Relaxed structures from a DFT study of InP (F-43m); in shear on (110) along [001]

They can include metastable forms, forms that only their symmetry keeps from distorting, and reference structures, such as a clean host or a free molecule. Many lattices were held, and may come from another functional.

The crystal (InP), relaxed in r2SCAN with its shear strain held at 1.4% and its other strains free:
{"group": "Cm", "cell": {"a": 7.186, "b": 4.176, "c": 4.175, "beta": 124.71}, "sites": [["In", "2a", 0.0001, 0, 0.9984], ["P", "2a", 0.2499, 0.5, 0.2516]]}

The crystal (InP), relaxed in r2SCAN with its shear strain held at 3.5% and its other strains free:
{"group": "Cm", "cell": {"a": 7.111, "b": 4.178, "c": 4.179, "beta": 123.96}, "sites": [["In", "2a", 0.0001, 0, 0.996], ["P", "2a", 0.2499, 0.5, 0.254]]}

The crystal (InP), relaxed in r2SCAN with its shear strain held at 7% and its other strains free:
{"group": "Cm", "cell": {"a": 6.983, "b": 4.186, "c": 4.188, "beta": 122.74}, "sites": [["In", "2a", 0.0005, 0, 0.9923], ["P", "2a", 0.2495, 0.5, 0.2577]]}

The crystal (InP), relaxed in r2SCAN with its shear strain held at 10.5% and its other strains free:
{"group": "Cm", "cell": {"a": 6.85, "b": 4.197, "c": 4.204, "beta": 121.63}, "sites": [["In", "2a", 0.0011, 0, 0.989], ["P", "2a", 0.2489, 0.5, 0.261]]}

The crystal (InP), relaxed in r2SCAN with its shear strain held at 14% and its other strains free:
{"group": "Cm", "cell": {"a": 6.711, "b": 4.214, "c": 4.227, "beta": 120.65}, "sites": [["In", "2a", 0.002, 0, 0.986], ["P", "2a", 0.248, 0.5, 0.264]]}

The crystal (InP), relaxed in r2SCAN with its shear strain held at 17.5% and its other strains free:
{"group": "Cm", "cell": {"a": 6.562, "b": 4.24, "c": 4.258, "beta": 119.86}, "sites": [["In", "2a", 0.0031, 0, 0.9835], ["P", "2a", 0.2469, 0.5, 0.2665]]}

The crystal (InP), relaxed in r2SCAN with its shear strain held at 21% and its other strains free:
{"group": "Cm", "cell": {"a": 6.404, "b": 4.275, "c": 4.305, "beta": 119.41}, "sites": [["In", "2a", 0.0044, 0, 0.9814], ["P", "2a", 0.2456, 0.5, 0.2686]]}

The crystal (InP), relaxed in r2SCAN with its shear strain held at 24.5% and its other strains free:
{"group": "Cm", "cell": {"a": 6.221, "b": 4.334, "c": 4.376, "beta": 119.63}, "sites": [["In", "2a", 0.006, 0, 0.9802], ["P", "2a", 0.244, 0.5, 0.2698]]}

The crystal (InP), relaxed in r2SCAN with its shear strain held at 28% and its other strains free:
{"group": "Cm", "cell": {"a": 5.922, "b": 4.488, "c": 4.524, "beta": 122.58}, "sites": [["In", "2a", 0.0083, 0, 0.9807], ["P", "2a", 0.2417, 0.5, 0.2693]]}

The crystal (InP), relaxed in r2SCAN with its shear strain held at 26.25% and its other strains free:
{"group": "Cm", "cell": {"a": 6.093, "b": 4.393, "c": 4.435, "beta": 120.54}, "sites": [["In", "2a", 0.007, 0, 0.9801], ["P", "2a", 0.243, 0.5, 0.2699]]}

The crystal (InP), relaxed in r2SCAN with its shear strain held at 27.06% and its other strains free:
{"group": "Cm", "cell": {"a": 6.025, "b": 4.427, "c": 4.465, "beta": 121.14}, "sites": [["In", "2a", 0.0077, 0, 0.9802], ["P", "2a", 0.2423, 0.5, 0.2698]]}

The crystal (InP), relaxed in PBEsol with its shear strain held at 1.4% and its other strains free:
{"group": "Cm", "cell": {"a": 7.153, "b": 4.157, "c": 4.156, "beta": 124.71}, "sites": [["In", "2a", 0.0001, 0, 0.9984], ["P", "2a", 0.2499, 0.5, 0.2516]]}

The crystal (InP), relaxed in PBEsol with its shear strain held at 3.5% and its other strains free:
{"group": "Cm", "cell": {"a": 7.078, "b": 4.159, "c": 4.16, "beta": 123.96}, "sites": [["In", "2a", 0.0001, 0, 0.9959], ["P", "2a", 0.2499, 0.5, 0.2541]]}

The crystal (InP), relaxed in PBEsol with its shear strain held at 7% and its other strains free:
{"group": "Cm", "cell": {"a": 6.951, "b": 4.166, "c": 4.168, "beta": 122.74}, "sites": [["In", "2a", 0.0005, 0, 0.992], ["P", "2a", 0.2495, 0.5, 0.258]]}

The crystal (InP), relaxed in PBEsol with its shear strain held at 10.5% and its other strains free:
{"group": "Cm", "cell": {"a": 6.815, "b": 4.179, "c": 4.184, "beta": 121.64}, "sites": [["In", "2a", 0.0011, 0, 0.9885], ["P", "2a", 0.2489, 0.5, 0.2615]]}

The crystal (InP), relaxed in PBEsol with its shear strain held at 14% and its other strains free:
{"group": "Cm", "cell": {"a": 6.672, "b": 4.197, "c": 4.206, "beta": 120.68}, "sites": [["In", "2a", 0.002, 0, 0.9854], ["P", "2a", 0.248, 0.5, 0.2646]]}

The crystal (InP), relaxed in PBEsol with its shear strain held at 17.5% and its other strains free:
{"group": "Cm", "cell": {"a": 6.522, "b": 4.222, "c": 4.237, "beta": 119.9}, "sites": [["In", "2a", 0.0031, 0, 0.9826], ["P", "2a", 0.2469, 0.5, 0.2674]]}

The crystal (InP), relaxed in PBEsol with its shear strain held at 21% and its other strains free:
{"group": "Cm", "cell": {"a": 6.359, "b": 4.261, "c": 4.28, "beta": 119.45}, "sites": [["In", "2a", 0.0046, 0, 0.9802], ["P", "2a", 0.2454, 0.5, 0.2698]]}

The crystal (InP), relaxed in PBEsol with its shear strain held at 24.5% and its other strains free:
{"group": "Cm", "cell": {"a": 6.149, "b": 4.337, "c": 4.354, "beta": 119.98}, "sites": [["In", "2a", 0.0066, 0, 0.9788], ["P", "2a", 0.2434, 0.5, 0.2712]]}

The crystal (InP), relaxed in PBEsol with its shear strain held at 26.69% and its other strains free:
{"group": "Cm", "cell": {"a": 5.948, "b": 4.442, "c": 4.433, "beta": 121.69}, "sites": [["In", "2a", 0.0089, 0, 0.979], ["P", "2a", 0.2411, 0.5, 0.271]]}

The crystal (InP), relaxed in PBEsol with its shear strain held at 26.25% and its other strains free:
{"group": "Cm", "cell": {"a": 6.006, "b": 4.406, "c": 4.41, "beta": 121.01}, "sites": [["In", "2a", 0.0083, 0, 0.9787], ["P", "2a", 0.2417, 0.5, 0.2713]]}

The crystal (InP), relaxed in RPBE with its shear strain held at 1.4% and its other strains free:
{"group": "Cm", "cell": {"a": 7.321, "b": 4.255, "c": 4.254, "beta": 124.72}, "sites": [["In", "2a", 0, 0, 0.9986], ["P", "2a", 0.25, 0.5, 0.2514]]}

The crystal (InP), relaxed in RPBE with its shear strain held at 3.5% and its other strains free:
{"group": "Cm", "cell": {"a": 7.245, "b": 4.257, "c": 4.258, "beta": 123.96}, "sites": [["In", "2a", 0.0001, 0, 0.9965], ["P", "2a", 0.2499, 0.5, 0.2535]]}

The crystal (InP), relaxed in RPBE with its shear strain held at 7% and its other strains free:
{"group": "Cm", "cell": {"a": 7.117, "b": 4.264, "c": 4.268, "beta": 122.74}, "sites": [["In", "2a", 0.0005, 0, 0.9932], ["P", "2a", 0.2495, 0.5, 0.2568]]}

The crystal (InP), relaxed in RPBE with its shear strain held at 10.5% and its other strains free:
{"group": "Cm", "cell": {"a": 6.984, "b": 4.276, "c": 4.286, "beta": 121.63}, "sites": [["In", "2a", 0.0011, 0, 0.9902], ["P", "2a", 0.2489, 0.5, 0.2598]]}

The crystal (InP), relaxed in RPBE with its shear strain held at 14% and its other strains free:
{"group": "Cm", "cell": {"a": 6.847, "b": 4.293, "c": 4.31, "beta": 120.63}, "sites": [["In", "2a", 0.002, 0, 0.9877], ["P", "2a", 0.248, 0.5, 0.2623]]}

The crystal (InP), relaxed in RPBE with its shear strain held at 17.5% and its other strains free:
{"group": "Cm", "cell": {"a": 6.705, "b": 4.317, "c": 4.347, "beta": 119.83}, "sites": [["In", "2a", 0.003, 0, 0.9856], ["P", "2a", 0.247, 0.5, 0.2644]]}

The crystal (InP), relaxed in RPBE with its shear strain held at 21% and its other strains free:
{"group": "Cm", "cell": {"a": 6.555, "b": 4.351, "c": 4.395, "beta": 119.3}, "sites": [["In", "2a", 0.0044, 0, 0.9841], ["P", "2a", 0.2456, 0.5, 0.2659]]}

The crystal (InP), relaxed in RPBE with its shear strain held at 24.5% and its other strains free:
{"group": "Cm", "cell": {"a": 6.388, "b": 4.401, "c": 4.464, "beta": 119.3}, "sites": [["In", "2a", 0.006, 0, 0.9831], ["P", "2a", 0.244, 0.5, 0.2669]]}

The crystal (InP), relaxed in RPBE with its shear strain held at 28% and its other strains free:
{"group": "Cm", "cell": {"a": 6.181, "b": 4.486, "c": 4.566, "beta": 120.37}, "sites": [["In", "2a", 0.0078, 0, 0.9828], ["P", "2a", 0.2422, 0.5, 0.2672]]}

The crystal (InP), relaxed in RPBE with its shear strain held at 28.88% and its other strains free:
{"group": "Cm", "cell": {"a": 6.088, "b": 4.535, "c": 4.61, "beta": 121.42}, "sites": [["In", "2a", 0.0086, 0, 0.9828], ["P", "2a", 0.2414, 0.5, 0.2672]]}

The crystal (InP), relaxed in RPBE with its shear strain held at 29.32% and its other strains free:
{"group": "Cm", "cell": {"a": 6.023, "b": 4.576, "c": 4.629, "beta": 122.12}, "sites": [["In", "2a", 0.0092, 0, 0.9826], ["P", "2a", 0.2408, 0.5, 0.2674]]}
